Relaxed point defects in Ge2As2Se5 (P-3m1)

Each is one defect in a periodic cell, named by the atoms that it adds and removes. Nearby atoms may have rearranged, and its site needn't be the most stable one. Unless it was free, the lattice is the bulk crystal's, which may come from another functional.

Sn in place of one As atom (As13Ge14Se35Sn, charge -1), relaxed in r2SCAN+rVV10:
63
Lattice="7.698 6.6667 0 -1.9245 10 0 0 0 15.819" pbc="T T T"
Ge 0.011 2.195 1.685
Ge 5.78 5.543 1.675
Ge 1.938 5.552 1.662
Ge -0.01 8.86 1.685
Ge 3.869 8.872 1.709
Ge 1.906 12.181 1.688
Ge 5.755 12.229 1.677
Se 0.03 11.1 3.24
Se 3.857 11.107 3.247
Se 5.766 14.392 3.215
Se 0.017 4.424 3.277
Se 3.854 4.445 3.269
Se 1.921 7.752 3.266
Se 5.753 7.785 3.254
As 1.824 3.333 5.04
As 3.858 6.571 5.074
As 0.058 6.666 5.094
As 1.987 9.934 5.118
As 5.789 10.038 5.09
As 3.775 13.294 5.115
Sn 5.778 16.623 5.136
Se 1.919 5.519 6.436
Se 0.017 2.426 6.541
Se 3.957 8.875 6.465
Se 1.95 12.136 6.473
Se 5.779 12.25 6.471
Se 5.563 5.416 6.568
Se 0.259 8.765 6.557
Se 5.758 7.798 9.336
Se -0.03 11.133 9.341
Se 5.73 14.489 9.333
Se 3.77 4.444 9.381
Se -0.036 4.511 9.377
Se 1.941 7.772 9.379
Se 3.829 11.139 9.359
As 0.002 0.028 10.752
As 1.932 3.351 10.782
As 0.009 6.686 10.785
As 3.841 6.694 10.77
As 1.94 10.031 10.771
As 5.782 10.029 10.758
As 3.864 13.369 10.764
Se -0.019 2.233 12.511
Se 1.921 5.576 12.492
Se 5.784 5.554 12.506
Se 0.007 8.919 12.498
Se 3.85 8.9 12.495
Se 1.925 12.237 12.489
Se 5.776 12.237 12.489
Ge -0.008 4.451 14.149
Ge 1.908 7.797 14.143
Ge 5.78 7.81 14.125
Ge -0.001 11.119 14.132
Ge 3.841 11.114 14.147
Ge 5.76 14.468 14.128
Ge 3.857 4.466 14.151
Se 1.925 3.338 15.781
Se 0.005 6.666 15.781
Se 3.841 6.667 15.781
Se -1.919 9.998 15.797
Se 1.917 10.023 15.772
Se 5.761 9.98 15.767
Se 3.864 13.34 15.771

Sn in place of one As atom (As13Ge14Se35Sn, charge +1), relaxed in r2SCAN+rVV10:
63
Lattice="7.698 6.6667 0 -1.9245 10 0 0 0 15.819" pbc="T T T"
Se -0.06 6.563 0.008
Se 3.801 6.562 0.027
Se 1.883 9.904 0.026
Se 5.707 9.907 0.019
Se 5.751 16.565 0.021
Ge 0.023 8.942 1.621
Ge 3.856 8.949 1.649
Ge 5.795 12.229 1.591
Ge 1.974 12.262 1.64
Ge 0.001 2.252 1.707
Ge 1.996 5.603 1.684
Ge 5.797 5.572 1.68
Se -0.041 4.348 3.342
Se 3.822 4.332 3.298
Se 1.906 7.666 3.326
Se 5.759 7.668 3.281
Se -0.001 11.029 3.279
Se 3.812 11.001 3.316
Se 5.724 14.338 3.315
Sn -1.918 9.969 5.035
As 3.843 13.381 5.045
As 1.953 3.33 5.107
As 3.767 6.737 5.068
As 2.019 10.023 5.08
As 5.889 10.09 5.058
As 0.03 6.691 5.151
Se 0.013 2.213 6.517
Se 5.732 5.418 6.511
Se 1.965 5.498 6.504
Se 0.026 8.761 6.541
Se 3.772 8.782 6.496
Se 1.931 12.126 6.496
Se 5.807 12.117 6.497
Se -0.035 4.432 9.332
Se 3.786 4.458 9.321
Se 1.864 7.8 9.337
Se 5.702 7.754 9.314
Se 3.834 11.13 9.339
Se 5.738 14.45 9.335
Se -0.041 11.146 9.358
As 0.023 0.168 10.739
As 1.951 3.499 10.712
As 3.904 6.787 10.697
As 0.049 6.879 10.738
As 5.811 10.19 10.733
As 1.976 10.17 10.75
As 3.928 13.499 10.762
Se -0.028 2.188 12.528
Se 5.756 5.538 12.518
Se -0.008 8.854 12.519
Se 3.815 8.866 12.546
Se 1.906 12.191 12.531
Se 5.739 12.185 12.516
Se 1.886 5.521 12.557
Ge 0.056 4.517 14.117
Ge 3.865 4.539 14.122
Ge 1.975 7.852 14.102
Ge 5.808 7.867 14.08
Ge 0.036 11.221 14.111
Ge 3.881 11.189 14.083
Ge 5.812 14.525 14.16
Se 1.894 3.237 15.809
Se 3.828 13.245 15.808

Sn in place of one As atom (As13Ge14Se35Sn, atomic moments summing to 0.7 μB), relaxed in r2SCAN+rVV10:
63
Lattice="7.698 6.6667 0 -1.9245 10 0 0 0 15.819" pbc="T T T"
Se 5.732 16.562 0.017
Ge 0.008 8.94 1.646
Ge 5.777 12.29 1.615
Ge 0.053 2.238 1.689
Ge 1.983 5.593 1.667
Ge 5.8 5.597 1.7
Ge 3.891 8.943 1.662
Ge 1.961 12.232 1.692
Se 0.009 11.033 3.237
Se -0.023 4.339 3.35
Se 3.805 4.333 3.29
Se 1.899 7.662 3.313
Se 5.711 7.685 3.266
Se 3.815 11.003 3.29
Se 5.727 14.329 3.262
As 1.879 3.416 5.038
As 3.838 6.709 5.048
As 0.083 6.745 5.087
Sn -1.916 9.988 5.114
As 2.041 10.022 5.11
As 5.89 10.101 5.124
As 3.826 13.333 5.116
Se 1.926 5.49 6.464
Se 3.829 8.769 6.491
Se 1.967 12.09 6.498
Se 5.769 12.146 6.506
Se -0.009 2.317 6.573
Se 5.643 5.369 6.563
Se 0.12 8.732 6.571
Se 3.769 4.439 9.336
Se 1.89 7.757 9.342
Se 5.704 7.755 9.306
Se -0.057 11.127 9.333
Se 5.726 14.45 9.339
Se -0.049 4.46 9.357
Se 3.822 11.118 9.355
As 0.047 0.172 10.71
As 1.959 3.511 10.744
As 0.07 6.835 10.746
As 3.888 6.805 10.681
As 5.812 10.198 10.745
As 1.99 10.194 10.763
As 3.93 13.516 10.76
Se -0.042 2.183 12.519
Se 1.884 5.519 12.524
Se 5.762 5.513 12.527
Se -0.021 8.858 12.511
Se 3.809 8.856 12.514
Se 1.9 12.183 12.507
Se 5.74 12.188 12.511
Ge 0.05 4.507 14.129
Ge 3.895 4.54 14.12
Ge 1.955 7.875 14.112
Ge 5.806 7.88 14.089
Ge 0.04 11.199 14.113
Ge 3.884 11.179 14.124
Ge 5.81 14.527 14.133
Se 1.878 3.226 15.811
Se -0.049 6.554 15.816
Se 3.79 6.553 15.815
Se 1.873 9.911 15.799
Se 5.711 9.891 15.802
Se 3.832 13.239 15.795

V in place of one As atom (As13Ge14Se35V, charge +2), loosely relaxed in r2SCAN+rVV10:
63
Lattice="7.698 6.6667 0 -1.9245 10 0 0 0 15.819" pbc="T T T"
Se 1.902 3.331 0.042
Se 0.01 6.677 0.047
Se 5.761 16.653 0.034
Se 3.867 6.638 0.054
Se 1.911 9.99 0.075
Se 5.782 10 0.062
Se 3.845 13.329 0.068
Ge 5.803 5.556 1.64
Ge 5.81 12.126 1.647
Ge 1.995 12.264 1.581
Ge 0.017 2.199 1.672
Ge 1.936 5.56 1.688
Ge 0.026 8.876 1.664
Ge 3.82 8.913 1.666
Se -0.019 4.43 3.315
Se 3.861 4.435 3.346
Se 1.937 7.778 3.319
Se 3.866 11.069 3.339
Se 5.935 7.706 3.386
Se -0.127 11.013 3.391
Se 5.776 14.591 3.412
V -1.898 10.015 4.855
As -0.037 6.677 5.04
As 5.798 10.029 5.016
As 1.976 3.284 5.069
As 3.849 6.608 5.083
As 1.964 9.917 5.089
As 3.807 13.364 5.069
Se 0.058 2.031 6.317
Se 5.928 5.595 6.348
Se -0.128 8.916 6.33
Se 1.975 5.541 6.442
Se 5.83 12.172 6.436
Se 3.811 8.886 6.47
Se 1.952 12.261 6.471
Se 1.859 7.799 9.346
Se 5.738 7.78 9.336
Se 5.726 14.45 9.349
Se -0.046 4.455 9.362
Se 3.798 4.472 9.361
Se -0.041 11.11 9.354
Se 3.797 11.133 9.366
As 1.896 3.36 10.73
As -0.005 6.715 10.723
As 3.843 6.68 10.722
As 7.678 6.694 10.729
As 1.917 10.038 10.734
As 5.777 10.022 10.748
As 3.839 13.359 10.756
Se -0.012 2.233 12.544
Se 5.752 12.227 12.545
Se 1.925 5.551 12.565
Se 5.757 5.56 12.552
Se -0.004 8.886 12.567
Se 3.843 8.904 12.564
Se 1.915 12.224 12.56
Ge 0.009 4.461 14.128
Ge 3.853 4.47 14.136
Ge 1.93 7.792 14.112
Ge 5.772 7.768 14.122
Ge -0.012 11.139 14.108
Ge 3.86 11.128 14.073
Ge 5.796 14.473 14.108

V in place of one As atom (As13Ge14Se35V, atomic moments summing to 1.8 μB), relaxed in r2SCAN+rVV10:
63
Lattice="7.698 6.6667 0 -1.9245 10 0 0 0 15.819" pbc="T T T"
Se 3.87 6.637 0.012
Se 0.021 6.685 0.001
Se 1.909 9.983 0.017
Se 5.766 10.007 0.011
Se 3.836 13.317 0.005
Ge 1.992 12.216 1.607
Ge 0.012 2.207 1.721
Ge 1.918 5.557 1.699
Ge 5.801 5.569 1.701
Ge 0.025 8.87 1.681
Ge 3.855 8.903 1.69
Ge 5.779 12.143 1.677
Se -0.002 4.42 3.282
Se 3.866 4.427 3.312
Se 5.869 7.711 3.322
Se 1.92 7.758 3.271
Se 3.856 11.079 3.254
Se -0.087 11.068 3.366
Se 5.764 14.517 3.37
V 5.772 16.646 4.925
As 3.813 13.385 5.026
As 1.922 3.23 5.061
As 3.835 6.582 5.096
As 0.015 6.68 5.1
As 1.931 9.932 5.12
As 5.821 10.013 5.102
Se 0.014 2.141 6.363
Se 5.819 5.528 6.382
Se -0.026 8.876 6.39
Se 1.972 5.559 6.465
Se 3.862 8.881 6.473
Se 1.91 12.184 6.46
Se 5.828 12.184 6.464
Se 5.743 7.787 9.347
Se -0.041 11.123 9.349
Se 5.739 14.462 9.346
Se -0.033 4.481 9.376
Se 3.812 4.472 9.363
Se 1.88 7.804 9.356
Se 3.798 11.135 9.358
As -0.002 0.035 10.721
As 0.02 6.727 10.739
As 3.862 6.69 10.75
As 1.908 3.383 10.753
As 1.935 10.047 10.757
As 5.779 10.039 10.781
As 3.842 13.362 10.77
Se -0.013 2.238 12.516
Se 1.922 5.555 12.522
Se 5.761 5.563 12.521
Se -0.002 8.891 12.544
Se 3.844 8.909 12.515
Se 1.92 12.231 12.527
Se 5.757 12.23 12.526
Ge 0.014 4.452 14.133
Ge 1.927 7.787 14.118
Ge 5.763 7.773 14.149
Ge -0.005 11.149 14.148
Ge 3.868 11.149 14.116
Ge 5.797 14.491 14.13
Ge 3.841 4.466 14.156
Se 1.913 3.329 15.803
Se 7.682 6.659 15.808

V in place of one As atom (As13Ge14Se35V, charge -2, atomic moments summing to 2 μB), loosely relaxed in r2SCAN+rVV10:
63
Lattice="7.698 6.6667 0 -1.9245 10 0 0 0 15.819" pbc="T T T"
Se 1.892 9.98 0.021
Ge 1.993 12.215 1.631
Ge 0 2.215 1.736
Ge 1.924 5.558 1.702
Ge 5.795 5.574 1.69
Ge 0.036 8.891 1.689
Ge 3.852 8.894 1.7
Ge 5.769 12.162 1.689
Se 1.933 7.754 3.243
Se 3.853 11.083 3.235
Se 0.001 4.41 3.269
Se 3.867 4.419 3.305
Se 5.86 7.727 3.295
Se -0.065 11.052 3.35
Se 5.761 14.47 3.365
V -1.918 9.972 4.95
As 3.848 13.393 5.014
As 1.919 3.218 5.078
As 3.834 6.562 5.123
As 0.017 6.68 5.13
As 1.922 9.945 5.129
As 5.831 10.003 5.127
Se 0.009 2.162 6.38
Se 5.805 5.518 6.388
Se 0.001 8.863 6.403
Se 1.997 5.542 6.486
Se 3.874 8.874 6.476
Se 1.891 12.155 6.453
Se 5.845 12.199 6.473
Se 5.718 14.453 9.346
Se -0.019 4.47 9.391
Se 3.814 4.457 9.368
Se 1.878 7.791 9.366
Se 5.741 7.774 9.358
Se -0.045 11.12 9.353
Se 3.798 11.134 9.357
As 0.023 6.736 10.74
As 7.684 6.704 10.715
As 1.926 10.062 10.712
As 1.919 3.398 10.771
As 3.876 6.692 10.766
As 5.788 10.059 10.792
As 3.836 13.38 10.775
Se -0.01 2.254 12.507
Se 1.911 5.569 12.517
Se 5.759 5.574 12.501
Se -0.004 8.899 12.545
Se 3.863 8.911 12.508
Se 1.915 12.231 12.52
Se 5.753 12.225 12.529
Ge 1.908 7.799 14.114
Ge 5.748 7.795 14.135
Ge 3.865 11.147 14.108
Ge -0.021 11.152 14.137
Ge 5.791 14.502 14.139
Ge 0.007 4.457 14.154
Ge 3.826 4.465 14.157
Se 1.927 3.336 15.778
Se 3.859 6.642 15.81
Se 0.013 6.687 15.797
Se 5.769 10.002 15.807
Se 3.837 13.302 15.807
Se 5.764 16.646 15.789

V in place of one As atom (As13Ge14Se35V, charge -1, atomic moments summing to 2.5 μB), loosely relaxed in r2SCAN+rVV10:
63
Lattice="7.698 6.6667 0 -1.9245 10 0 0 0 15.819" pbc="T T T"
Se 1.9 9.982 0.009
Ge 1.982 12.212 1.633
Ge 0.001 2.214 1.729
Ge 1.925 5.562 1.701
Ge 5.791 5.563 1.715
Ge 0.031 8.881 1.691
Ge 3.862 8.9 1.703
Ge 5.766 12.174 1.691
Se 3.852 11.084 3.231
Se 0.003 4.407 3.273
Se 3.865 4.429 3.301
Se 5.851 7.73 3.307
Se 1.918 7.757 3.254
Se -0.062 11.061 3.353
Se 5.752 14.47 3.354
V -1.92 9.972 4.951
As 3.839 13.384 5.036
As 1.904 3.241 5.077
As 3.839 6.579 5.123
As 0.024 6.687 5.13
As 1.928 9.948 5.117
As 5.836 10.011 5.111
Se 0.003 2.177 6.375
Se 5.797 5.518 6.391
Se 0.007 8.863 6.4
Se 1.982 5.546 6.49
Se 3.876 8.858 6.474
Se 1.894 12.159 6.459
Se 5.831 12.206 6.478
Se 5.744 7.78 9.343
Se 5.726 14.469 9.339
Se -0.021 4.481 9.38
Se 3.809 4.465 9.36
Se 1.89 7.795 9.355
Se -0.041 11.124 9.35
Se 3.803 11.135 9.356
As -0.002 0.027 10.73
As 0.034 6.727 10.739
As 1.92 3.391 10.769
As 3.876 6.699 10.752
As 5.775 10.049 10.797
As 1.928 10.058 10.755
As 3.842 13.377 10.771
Se -0.02 2.242 12.504
Se 1.914 5.557 12.507
Se 5.761 5.561 12.497
Se -0.005 8.892 12.526
Se 3.85 8.901 12.502
Se 1.918 12.226 12.508
Se 5.759 12.22 12.511
Ge 0.012 4.455 14.139
Ge 1.92 7.789 14.14
Ge 3.865 11.149 14.116
Ge 5.793 14.496 14.144
Ge 3.837 4.47 14.159
Ge 5.768 7.79 14.152
Ge -0.014 11.148 14.154
Se 1.921 3.334 15.782
Se 3.849 6.638 15.802
Se 0.008 6.682 15.796
Se 5.759 9.996 15.81
Se 3.84 13.305 15.807
Se 5.765 16.647 15.788

V in place of one As atom (As13Ge14Se35V, charge +1, atomic moments summing to 1.1 μB), loosely relaxed in r2SCAN+rVV10:
63
Lattice="7.698 6.6667 0 -1.9245 10 0 0 0 15.819" pbc="T T T"
Se 1.904 3.346 0.012
Se 3.859 6.639 0.032
Se 0.008 6.688 0.016
Se 7.671 6.655 0.002
Se 1.903 9.986 0.042
Se 5.764 10 0.036
Se 3.83 13.32 0.023
Ge 1.995 12.24 1.619
Ge 0.018 2.215 1.709
Ge 1.938 5.552 1.689
Ge 5.791 5.581 1.673
Ge 0.02 8.897 1.692
Ge 3.837 8.916 1.679
Ge 5.792 12.144 1.658
Se -0.003 4.407 3.289
Se 3.859 4.446 3.309
Se 5.875 7.727 3.327
Se 1.923 7.776 3.301
Se 3.855 11.089 3.285
Se -0.106 11.036 3.368
Se 5.781 14.549 3.384
V -1.919 9.989 4.906
As 5.837 10.012 5.049
As 1.958 3.298 5.084
As 3.872 6.607 5.1
As -0.008 6.719 5.065
As 1.954 9.916 5.097
As 3.831 13.347 5.091
Se 0.03 2.144 6.35
Se 5.861 5.562 6.389
Se -0.027 8.878 6.371
Se 1.985 5.541 6.454
Se 3.853 8.868 6.473
Se 1.95 12.214 6.483
Se 5.814 12.194 6.459
Se 5.728 7.789 9.34
Se -0.05 4.478 9.375
Se 3.802 4.477 9.36
Se 1.864 7.795 9.355
Se -0.04 11.124 9.351
Se 3.791 11.137 9.353
Se 5.728 14.454 9.354
As 1.907 3.381 10.739
As 0.012 6.718 10.737
As 3.849 6.703 10.731
As 7.687 6.705 10.729
As 5.763 10.043 10.763
As 1.933 10.055 10.751
As 3.843 13.372 10.761
Se -0.02 2.24 12.53
Se 1.913 5.554 12.546
Se 5.76 5.565 12.533
Se 3.835 8.91 12.535
Se 1.906 12.224 12.547
Se 5.746 12.232 12.538
Se -0.015 8.902 12.553
Ge 0.013 4.474 14.139
Ge 1.917 7.793 14.12
Ge 5.772 7.781 14.127
Ge -0.015 11.148 14.128
Ge 3.864 11.153 14.103
Ge 5.801 14.495 14.129
Ge 3.844 4.472 14.15

Fe in place of one As atom (As13FeGe14Se35, charge -1, atomic moments summing to 3.7 μB), relaxed in r2SCAN+rVV10:
63
Lattice="7.698 6.6667 0 -1.9245 10 0 0 0 15.819" pbc="T T T"
Se 1.86 9.997 0.014
Ge 0.085 8.876 1.629
Ge 0.005 2.221 1.731
Ge 1.927 5.537 1.73
Ge 5.775 5.533 1.702
Ge 3.937 8.878 1.741
Ge 1.949 12.178 1.659
Ge 5.763 12.193 1.716
Se 1.909 7.756 3.245
Se 3.858 11.095 3.229
Se -0.005 4.424 3.254
Se 3.857 4.441 3.28
Se 5.83 7.76 3.29
Se -0.068 11.059 3.364
Se 5.72 14.514 3.393
Fe -1.902 9.922 5.018
As 3.959 13.384 5.038
As 1.939 3.154 5.069
As 3.862 6.535 5.118
As 0.089 6.7 5.133
As 1.925 9.939 5.145
As 5.814 9.953 5.068
Se -0.013 2.114 6.346
Se 5.834 5.529 6.388
Se 0.021 8.865 6.42
Se 1.998 5.561 6.491
Se 3.884 8.867 6.463
Se 1.848 12.128 6.48
Se 5.817 12.221 6.465
Se 1.88 7.807 9.348
Se 5.722 7.792 9.35
Se 5.745 14.493 9.336
Se -0.038 4.495 9.361
Se 3.809 4.473 9.356
Se -0.064 11.147 9.354
Se 3.779 11.14 9.35
As 0.039 6.748 10.706
As 1.909 3.37 10.762
As 3.904 6.692 10.756
As -1.9 10.014 10.76
As 5.791 10.032 10.802
As 1.948 10.059 10.76
As 3.818 13.365 10.769
Se -0.03 2.261 12.49
Se 1.898 5.571 12.53
Se 5.743 5.569 12.492
Se -0.029 8.91 12.517
Se 3.835 8.927 12.494
Se 1.911 12.243 12.488
Se 5.734 12.225 12.522
Ge 0.032 4.455 14.122
Ge 1.917 7.762 14.141
Ge 3.894 11.162 14.092
Ge 3.836 4.471 14.16
Ge 5.758 7.795 14.173
Ge -0.015 11.128 14.189
Ge 5.787 14.488 14.157
Se 1.905 3.345 15.773
Se -0.006 6.706 15.78
Se 3.845 6.66 15.783
Se 7.67 6.671 15.771
Se 5.744 10.011 15.817
Se 3.818 13.33 15.816

Fe in place of one As atom (As13FeGe14Se35, charge +1, atomic moments summing to 3.8 μB), loosely relaxed in r2SCAN+rVV10:
63
Lattice="7.698 6.6667 0 -1.9245 10 0 0 0 15.819" pbc="T T T"
Se 1.888 9.99 0.015
Se 5.77 10.002 0.023
Se 3.813 13.307 0.02
Ge 1.963 12.208 1.591
Ge 0.01 2.216 1.691
Ge 1.922 5.542 1.698
Ge 5.785 5.546 1.676
Ge 0.026 8.885 1.671
Ge 3.909 8.884 1.728
Ge 5.768 12.179 1.703
Se 0.014 4.43 3.24
Se 3.867 11.086 3.225
Se 3.866 4.45 3.276
Se 5.889 7.729 3.3
Se 1.942 7.765 3.251
Se -0.123 11.034 3.35
Se 5.764 14.524 3.357
Fe -1.88 9.994 4.929
As 5.824 10.008 5.049
As 3.863 13.385 5.049
As 1.929 3.242 5.092
As 3.868 6.569 5.06
As 0.027 6.709 5.069
As 1.936 9.923 5.097
Se 0.005 2.142 6.359
Se 5.862 5.551 6.363
Se -0.016 8.886 6.369
Se 2.012 5.559 6.465
Se 3.874 8.894 6.457
Se 1.904 12.182 6.471
Se 5.846 12.22 6.45
Se 1.854 7.801 9.348
Se -0.049 4.486 9.383
Se 3.818 4.47 9.367
Se 5.734 7.787 9.355
Se -0.051 11.105 9.353
Se 3.757 11.136 9.355
Se 5.725 14.436 9.355
As 0.006 6.707 10.741
As 3.876 6.691 10.741
As 1.929 10.049 10.73
As 0.008 0.012 10.76
As 1.895 3.377 10.78
As 5.784 10.01 10.824
As 3.822 13.347 10.772
Se -0.025 2.242 12.509
Se 5.751 5.56 12.545
Se 3.845 8.91 12.538
Se 5.739 12.236 12.55
Se 1.917 5.538 12.555
Se -0.039 8.894 12.572
Se 1.896 12.227 12.553
Ge 0.003 4.464 14.142
Ge 3.861 11.139 14.117
Ge 5.813 14.499 14.131
Ge 3.851 4.466 14.155
Ge 1.929 7.774 14.162
Ge 5.749 7.776 14.164
Ge -0.002 11.126 14.176
Se 1.901 3.341 15.813
Se 3.865 6.648 15.808
Se 0.014 6.689 15.803
Se 7.681 6.665 15.808

Fe in place of one As atom (As13FeGe14Se35, charge +3, atomic moments summing to 2.4 μB), relaxed in r2SCAN+rVV10:
63
Lattice="7.698 6.6667 0 -1.9245 10 0 0 0 15.819" pbc="T T T"
Se 3.867 6.625 0.026
Se 1.897 9.972 0.023
Se 5.787 10.026 0.044
Se 3.806 13.315 0.02
Ge 5.749 5.523 1.643
Ge 1.981 12.234 1.637
Ge 0.008 2.197 1.723
Ge 1.975 5.554 1.651
Ge 0.041 8.881 1.707
Ge 3.865 8.909 1.715
Ge 5.758 12.155 1.667
Se 3.873 4.441 3.229
Se 3.858 11.085 3.207
Se -0.036 4.406 3.263
Se 5.887 7.745 3.294
Se 1.929 7.795 3.25
Se -0.089 11.028 3.313
Se 5.799 14.564 3.373
Fe 0.03 0.024 4.868
As -0.036 6.742 5.041
As 5.906 10.017 5.002
As 1.975 3.273 5.135
As 1.958 9.864 5.119
As 3.837 13.382 5.105
As 3.883 6.583 5.186
Se 0.046 2.2 6.364
Se 5.861 5.546 6.416
Se -0.005 8.875 6.374
Se 5.822 12.222 6.436
Se 2.013 5.522 6.481
Se 3.853 8.81 6.494
Se 1.934 12.206 6.498
Se 1.86 7.792 9.34
Se -0.069 11.108 9.301
Se 3.743 11.124 9.335
Se -0.036 4.52 9.389
Se 3.799 4.481 9.367
Se 5.745 7.771 9.356
Se 5.714 14.461 9.352
As 1.911 3.416 10.74
As 0.005 6.71 10.727
As 7.666 6.683 10.684
As 1.892 10.034 10.665
As 3.868 6.661 10.792
As 3.795 13.311 10.775
As 5.785 10.005 10.859
Se -0.046 2.26 12.543
Se 1.91 5.543 12.53
Se 5.736 5.565 12.549
Se 3.857 8.904 12.539
Se 5.735 12.213 12.536
Se -0.012 8.895 12.621
Se 1.915 12.235 12.554
Ge 3.834 4.45 14.136
Ge 1.904 7.795 14.13
Ge 5.787 7.782 14.111
Ge 3.841 11.136 14.067
Ge -0.003 4.456 14.167
Ge -0.016 11.099 14.204
Ge 5.847 14.485 14.167
Se 1.901 3.346 15.81
Se 0.01 6.689 15.8
Se -1.92 9.996 15.789

Fe in place of one As atom (As13FeGe14Se35, charge -3, atomic moments summing to 3.5 μB), loosely relaxed in r2SCAN+rVV10:
63
Lattice="7.698 6.6667 0 -1.9245 10 0 0 0 15.819" pbc="T T T"
Ge -0.015 2.229 1.724
Ge 1.927 5.534 1.722
Ge 5.801 5.531 1.733
Ge 0.032 8.843 1.686
Ge 1.914 12.137 1.716
Ge 5.751 12.253 1.732
Ge 3.906 8.852 1.757
Se 0.01 4.423 3.238
Se 1.936 7.748 3.231
Se 3.849 11.093 3.209
Se 3.868 4.429 3.264
Se 5.824 7.76 3.255
Se -0.053 11.054 3.311
Se 5.756 14.504 3.308
As 1.896 3.167 5.034
As 3.871 6.517 5.121
As 1.943 9.936 5.118
As 5.8 9.928 5.105
As 3.886 13.341 5.093
As 0.064 6.668 5.237
Fe -1.821 9.844 5.277
Se 0.023 2.095 6.322
Se 5.835 5.497 6.399
Se 1.907 12.167 6.435
Se 2.014 5.538 6.477
Se 0.088 8.867 6.47
Se 3.918 8.897 6.453
Se 5.833 12.226 6.483
Se 3.807 4.471 9.348
Se 5.718 7.798 9.342
Se 3.791 11.157 9.339
Se 5.754 14.504 9.324
Se -0.05 4.475 9.351
Se 1.888 7.804 9.358
Se -0.045 11.154 9.355
As 1.91 3.372 10.754
As 3.857 6.708 10.764
As 7.68 6.689 10.76
As 0.005 6.76 10.753
As 1.925 10.07 10.76
As 5.79 10.063 10.758
As 3.808 13.381 10.78
Se -0.015 2.278 12.479
Se 1.9 5.588 12.503
Se 5.757 5.581 12.477
Se -0.023 8.92 12.48
Se 3.837 8.925 12.499
Se 5.754 12.244 12.499
Se 1.923 12.256 12.462
Ge -0.009 4.448 14.131
Ge 1.914 7.783 14.13
Ge 3.85 11.141 14.136
Ge 3.822 4.476 14.172
Ge 5.737 7.82 14.154
Ge -0.031 11.128 14.194
Ge 5.755 14.473 14.174
Se 1.918 3.351 15.748
Se -0.008 6.697 15.782
Se 3.84 6.668 15.751
Se 7.695 6.672 15.751
Se 1.878 10.024 15.785
Se 5.757 10.016 15.774
Se 3.834 13.342 15.776

Fe in place of one As atom (As13FeGe14Se35, charge -2, atomic moments summing to 3 μB), loosely relaxed in r2SCAN+rVV10:
63
Lattice="7.698 6.6667 0 -1.9245 10 0 0 0 15.819" pbc="T T T"
Se 1.817 9.984 0.001
Ge 0.125 8.88 1.616
Ge 5.768 5.544 1.737
Ge 1.93 5.57 1.724
Ge 1.921 12.136 1.716
Ge 5.745 12.238 1.747
Ge -0.006 2.239 1.776
Ge 3.953 8.877 1.752
Se -0.016 4.411 3.24
Se 1.911 7.755 3.203
Se 3.834 11.091 3.201
Se 3.855 4.442 3.268
Se 5.81 7.768 3.251
Se -0.088 11.038 3.351
Se 5.692 14.459 3.374
As 4.016 13.411 4.989
As 1.945 3.111 5.074
As 5.85 9.962 5.117
As 3.847 6.525 5.152
As 0.104 6.687 5.206
As 1.954 9.956 5.211
Fe -1.82 9.89 5.336
Se 0.005 2.11 6.371
Se 5.857 5.507 6.394
Se 2.012 5.562 6.523
Se 0.021 8.841 6.479
Se 3.889 8.873 6.486
Se 1.814 12.1 6.496
Se 5.849 12.235 6.474
Se -0.046 4.498 9.345
Se 3.803 4.462 9.336
Se 1.856 7.806 9.327
Se 5.716 7.768 9.321
Se -0.082 11.135 9.338
Se 3.774 11.141 9.331
Se 5.74 14.505 9.319
As 1.939 3.4 10.749
As 3.944 6.724 10.748
As 0.072 6.778 10.69
As -1.884 10.014 10.744
As 1.948 10.091 10.759
As 5.786 10.078 10.792
As 3.82 13.397 10.771
Se 5.73 5.555 12.443
Se 1.903 12.239 12.443
Se -0.044 2.263 12.475
Se 1.887 5.562 12.5
Se -0.034 8.91 12.484
Se 3.828 8.91 12.458
Se 5.71 12.205 12.488
Ge 0.048 4.45 14.116
Ge 1.915 7.768 14.137
Ge 3.918 11.18 14.089
Ge 3.834 4.477 14.185
Ge 5.768 7.837 14.163
Ge -0.03 11.144 14.191
Ge 5.775 14.508 14.189
Se 1.898 3.349 15.722
Se 7.66 6.659 15.734
Se 3.807 6.642 15.751
Se -0.026 6.697 15.753
Se 5.725 9.982 15.762
Se 3.812 13.314 15.778

Fe in place of one As atom (As13FeGe14Se35, atomic moments summing to 4.5 μB), loosely relaxed in r2SCAN+rVV10:
63
Lattice="7.698 6.6667 0 -1.9245 10 0 0 0 15.819" pbc="T T T"
Se 1.882 9.986 0.026
Se 5.751 9.98 0.017
Se 3.831 13.323 0.015
Ge 1.962 12.21 1.634
Ge 0.018 2.231 1.687
Ge 1.938 5.548 1.717
Ge 5.787 5.537 1.685
Ge 0.053 8.887 1.65
Ge 3.9 8.896 1.701
Ge 5.785 12.193 1.708
Se -0.009 4.423 3.274
Se 3.855 4.431 3.295
Se 5.849 7.729 3.316
Se 1.919 7.754 3.283
Se -0.063 11.048 3.342
Se 3.849 11.077 3.269
Se 5.745 14.488 3.355
Fe -1.892 9.997 4.965
As 3.899 13.377 5.048
As 1.948 3.249 5.082
As 3.87 6.607 5.069
As 0.044 6.696 5.078
As 1.933 9.962 5.094
As 5.815 9.99 5.055
Se 0.021 2.139 6.375
Se 5.851 5.542 6.384
Se -0.008 8.871 6.393
Se 1.99 5.552 6.466
Se 3.859 8.869 6.456
Se 1.904 12.189 6.467
Se 5.818 12.194 6.455
Se 5.722 7.783 9.348
Se 5.731 14.464 9.35
Se -0.05 4.46 9.363
Se 3.807 4.469 9.358
Se 1.861 7.799 9.354
Se -0.062 11.125 9.363
Se 3.788 11.131 9.364
As 0.011 6.727 10.723
As 3.874 6.697 10.738
As 0.007 0.026 10.763
As 1.907 3.368 10.753
As 5.781 10.03 10.778
As 1.931 10.053 10.758
As 3.836 13.373 10.768
Se -0.02 2.236 12.51
Se 1.906 5.553 12.539
Se 5.746 5.557 12.518
Se -0.022 8.89 12.532
Se 3.831 8.907 12.528
Se 1.912 12.227 12.521
Se 5.746 12.221 12.532
Ge 0.021 4.467 14.13
Ge 3.857 4.474 14.148
Ge 1.926 7.777 14.141
Ge 3.873 11.153 14.099
Ge 5.785 14.48 14.149
Ge 5.766 7.796 14.157
Ge -0.006 11.133 14.158
Se 1.906 3.325 15.811
Se 3.844 6.646 15.816
Se -0.01 6.671 15.816
Se 7.68 6.655 15.808
